Relaxed point defects in ScFe6Ge6 (P6/mmm)

Each is one defect in a periodic cell, named by the atoms that it adds and removes. Nearby atoms may have rearranged, and its site needn't be the most stable one. Unless it was free, the lattice is the bulk crystal's, which may come from another functional.

One Sc vacancy (Fe24Ge24Sc3), relaxed in r2SCAN:
51
Lattice="-5.0646 0 8.1011 -5.0646 0 -8.1011 5.0646 -8.7721 0" pbc="T T T"
Fe -1.275 -6.565 -6.073
Fe -3.79 -2.207 -6.073
Ge -5.065 0 -5.492
Ge -2.532 -4.386 -5.331
Ge -2.532 -7.317 -4.05
Ge -2.532 -1.455 -4.05
Ge 0 -5.856 -4.047
Ge -5.065 -2.916 -4.047
Ge -2.532 -4.386 -2.77
Ge -5.065 0 -2.83
Fe -3.79 -6.565 -2.028
Fe -1.266 -6.581 -2.005
Fe 1.266 -6.581 -2.005
Fe -5.065 -4.387 -2.007
Fe 0 -4.385 -2.007
Fe -6.331 -2.191 -2.005
Fe -3.798 -2.191 -2.005
Fe -1.275 -2.207 -2.028
Fe -7.579 0 -2.025
Fe -2.55 0 -2.025
Ge -2.615 -7.358 0
Ge 2.615 -7.358 0
Ge -5.065 -5.946 0
Ge 0 -5.849 0
Sc -2.532 -4.386 0
Sc 2.532 -4.386 0
Ge -5.065 -2.923 0
Ge 0 -2.826 0
Ge -7.68 -1.414 0
Ge -2.449 -1.414 0
Sc -5.065 0 0
Fe -3.79 -6.565 2.028
Fe -1.266 -6.581 2.005
Fe 1.266 -6.581 2.005
Fe -5.065 -4.387 2.008
Fe 0 -4.385 2.008
Fe -6.331 -2.191 2.005
Fe -3.798 -2.191 2.005
Fe -1.275 -2.207 2.028
Fe -7.579 0 2.025
Fe -2.55 0 2.025
Ge -2.532 -4.386 2.77
Ge -5.065 0 2.83
Ge 0 -5.856 4.048
Ge -5.065 -2.916 4.048
Ge -2.532 -7.317 4.051
Ge -2.532 -1.455 4.051
Ge -2.532 -4.386 5.331
Ge -5.065 0 5.493
Fe -1.275 -6.565 6.074
Fe -3.79 -2.207 6.074

One Fe vacancy (Fe23Ge24Sc4, net moment 3 μB), relaxed in r2SCAN:
51
Lattice="-5.0646 0 8.1011 -5.0646 0 -8.1011 5.0646 -8.7721 0" pbc="T T T"
Fe -1.267 -6.577 -6.084
Fe -3.791 -2.19 -6.086
Ge -5.043 0 -5.355
Ge -2.532 -4.376 -5.33
Ge -2.532 -7.334 -4.05
Ge -2.532 -1.412 -4.106
Ge 0.007 -5.864 -4.048
Ge -5.057 -2.908 -4.048
Ge -2.532 -4.372 -2.774
Ge -5.067 0 -2.774
Fe -3.786 -6.572 -2.007
Fe -1.279 -6.572 -2.007
Fe 1.271 -6.572 -2.016
Fe -5.065 -4.386 -2.017
Fe 0 -4.386 -2.017
Fe -6.343 -2.2 -2.007
Fe -3.794 -2.2 -2.016
Fe -1.271 -2.2 -2.016
Fe -7.597 0 -1.991
Fe -2.532 0 -2.047
Ge 2.532 -7.317 -0.002
Ge -5.058 -5.853 0.005
Ge -0.007 -5.853 0.005
Sc -7.597 -4.369 0.004
Sc -2.532 -4.403 0.004
Ge -5.071 -2.919 0.005
Ge 0.007 -2.919 0.005
Ge -2.532 -1.455 -0.002
Sc -5.042 0 -0.014
Sc -0.023 0 -0.014
Ge -2.532 -7.39 0.073
Ge -7.597 -1.382 0.073
Fe -3.791 -6.582 2.015
Fe -1.274 -6.582 2.015
Fe 1.267 -6.577 2.017
Fe -5.065 -4.386 2.021
Fe 0 -4.386 2.021
Fe -6.338 -2.19 2.015
Fe -3.798 -2.195 2.017
Fe -1.267 -2.195 2.017
Fe -2.532 0 2.016
Ge -5.086 0 2.746
Ge -2.532 -4.397 2.771
Ge -2.532 -7.36 3.995
Ge -0.007 -5.864 4.053
Ge -5.072 -2.908 4.053
Ge -2.532 -1.438 4.051
Ge -2.532 -4.4 5.328
Ge -5.062 0 5.327
Fe -1.271 -6.572 6.085
Fe -3.786 -2.2 6.094

One Ge vacancy (Fe24Ge23Sc4), relaxed in r2SCAN:
51
Lattice="-5.0646 0 8.1011 -5.0646 0 -8.1011 5.0646 -8.7721 0" pbc="T T T"
Sc -5.065 0 -8.09
Fe -1.269 -6.581 -6.104
Fe -3.796 -2.193 -6.076
Ge 0 -8.703 -5.31
Ge -2.472 -4.421 -5.314
Ge -2.414 -7.241 -4.051
Ge -5.065 -2.926 -4.051
Ge -2.513 -1.454 -4.051
Ge 0 -8.703 -2.792
Ge -2.472 -4.422 -2.788
Fe -3.805 -6.584 -2.018
Fe -1.268 -6.581 -1.998
Fe 1.268 -6.581 -1.998
Fe -5.065 -4.391 -2.024
Fe 0 -4.385 -1.99
Fe -6.333 -2.193 -2.026
Fe -3.796 -2.193 -2.026
Fe -1.265 -2.185 -2.014
Fe -7.603 -0.003 -2.018
Fe -2.526 -0.003 -2.018
Ge -2.532 -7.316 -0.001
Ge 2.532 -7.316 -0.001
Ge -5.065 -5.851 0.004
Ge 0 -5.851 -0.005
Sc -2.532 -4.385 0
Sc 2.532 -4.385 0
Ge -5.065 -2.915 -0.014
Ge 0 -2.916 0.013
Ge -7.597 -1.462 0
Ge -2.532 -1.462 0
Sc -5.065 0 -0.011
Fe -3.796 -6.581 1.997
Fe -1.26 -6.584 2.017
Fe 1.26 -6.584 2.017
Fe -5.065 -4.384 1.989
Fe 0 -4.391 2.024
Fe -6.329 -2.185 2.014
Fe -3.8 -2.185 2.014
Fe -1.268 -2.193 2.025
Fe -7.59 -0.003 2.018
Fe -2.539 -0.003 2.018
Ge -2.592 -4.421 2.787
Ge -5.065 0 2.78
Ge -2.65 -7.241 4.05
Ge 0 -5.872 4.05
Ge -5.065 -3.062 4.05
Ge -2.552 -1.454 4.05
Ge -2.592 -4.422 5.314
Ge -5.065 -0.001 5.321
Fe -1.26 -6.584 6.083
Fe -3.8 -2.185 6.087
